Relaxed structures: Cr5B2Ge

One point defect at a time was put into Cr5B2Ge: B vacancy; C interstitial. The perfect cell has 32 atoms. Its lattice was held, and the atoms relaxed.

A neutral B vacancy in Cr5B2Ge (I4/mcm), 32-atom cell, relaxed in r2SCAN:
{"group": "Amm2", "cell": {"a": 7.905, "b": 10.494, "c": 7.905}, "sites": [["B", "2a", 0, 0, 0.1197], ["B", "2b", 0.5, 0, 0.6297], ["B", "2b", 0.5, 0, 0.8699], ["B", "4c", 0.1204, 0, 0.7482], ["B", "4c", 0.3763, 0, 0.2509], ["Cr", "4c", 0.245, 0, 0.4975], ["Cr", "4c", 0.2498, 0, 0], ["Cr", "4d", 0, 0.1334, 0.5818], ["Cr", "4d", 0, 0.1348, 0.9122], ["Cr", "4e", 0.5, 0.1328, 0.0872], ["Cr", "4e", 0.5, 0.1334, 0.414], ["Cr", "8f", 0.1531, 0.1319, 0.2537], ["Cr", "8f", 0.3343, 0.1337, 0.7508], ["Ge", "8f", 0.2499, 0.2496, 0.0019]]}

A neutral B vacancy in Cr5B2Ge (I4/mcm), 32-atom cell, relaxed in PBEsol:
{"group": "Amm2", "cell": {"a": 7.889, "b": 10.406, "c": 7.889}, "sites": [["B", "2a", 0, 0, 0.1183], ["B", "2b", 0.5, 0, 0.6287], ["B", "2b", 0.5, 0, 0.8718], ["B", "4c", 0.1215, 0, 0.7479], ["B", "4c", 0.3738, 0, 0.2508], ["Cr", "4c", 0.2465, 0, 0.4981], ["Cr", "4c", 0.2493, 0, 0.0002], ["Cr", "4d", 0, 0.1336, 0.5814], ["Cr", "4d", 0, 0.1361, 0.9109], ["Cr", "4e", 0.5, 0.1335, 0.0883], ["Cr", "4e", 0.5, 0.1342, 0.4131], ["Cr", "8f", 0.1521, 0.1328, 0.2539], ["Cr", "8f", 0.3354, 0.1346, 0.751], ["Ge", "8f", 0.2499, 0.2496, 0.0021]]}

A neutral C interstitial in Cr5B2Ge (I4/mcm), 32-atom cell, relaxed in r2SCAN:
33
Lattice="-2.795 -2.795 -5.2468 -2.795 -2.795 5.2468 -5.59 5.59 0" pbc="T T T"
Cr -7.427 0.974 -3.924
Cr -3.71 -0.957 -3.845
Ge -2.784 -2.778 -2.643
Ge -5.533 -0.007 -2.62
Cr -9.22 0.835 -1.525
Cr -4.669 -1.91 -1.387
Cr -1.896 -0.899 -1.414
Cr -3.702 0.907 -1.383
Cr -6.494 1.878 -1.438
Cr -7.325 -1.06 -1.267
B -4.919 2.124 -0.071
B -6.268 3.473 -0.05
B -4.886 -3.499 0.003
Cr -2.795 -2.786 -0.049
B -9.023 -0.672 -0.045
B -3.472 -0.665 0.014
Cr -5.577 -0.011 0
B -7.713 0.638 -0.045
B -2.13 0.677 0.014
Cr -2.784 2.782 0
B -6.199 -2.186 0.093
Cr -9.29 0.905 1.342
Cr -6.564 1.837 1.322
Cr -4.633 -1.88 1.402
Cr -7.473 -0.912 1.429
Cr -1.872 -0.923 1.362
Cr -3.756 0.961 1.42
C -5.32 2.525 2.534
Ge -2.812 -2.806 2.603
Ge -5.583 -0.057 2.627
Cr -7.468 0.904 3.808
Cr -3.68 -0.921 3.859
Cr -2.804 -2.795 5.198

A neutral C interstitial in Cr5B2Ge (I4/mcm), 32-atom cell, relaxed in PBEsol:
33
Lattice="-2.7892 -2.7892 -5.2029 -2.7892 -2.7892 5.2029 -5.5784 5.5784 0" pbc="T T T"
Cr -7.415 0.978 -3.896
Cr -3.699 -0.948 -3.795
Ge -2.781 -2.778 -2.621
Ge -5.533 -0.002 -2.593
Cr -9.176 0.809 -1.534
Cr -4.662 -1.907 -1.384
Cr -1.905 -0.884 -1.414
Cr -3.69 0.901 -1.383
Cr -6.476 1.886 -1.439
Cr -7.302 -1.066 -1.237
Cr -2.795 -2.781 -0.056
B -4.902 2.113 -0.072
B -6.271 3.481 -0.052
B -4.868 -3.499 -0.002
B -9.008 -0.678 -0.044
B -3.474 -0.668 0.018
Cr -5.564 -0.011 -0.002
B -7.69 0.64 -0.044
B -2.121 0.685 0.018
Cr -2.779 2.774 -0.002
B -6.186 -2.181 0.1
Cr -9.269 0.901 1.342
Cr -6.557 1.837 1.307
Cr -4.63 -1.88 1.408
Cr -7.467 -0.901 1.439
Cr -1.874 -0.915 1.363
Cr -3.759 0.97 1.424
C -5.265 2.476 2.49
Ge -2.8 -2.798 2.582
Ge -5.577 -0.046 2.61
Cr -3.672 -0.916 3.819
Cr -7.465 0.898 3.764
Cr -2.798 -2.783 5.147
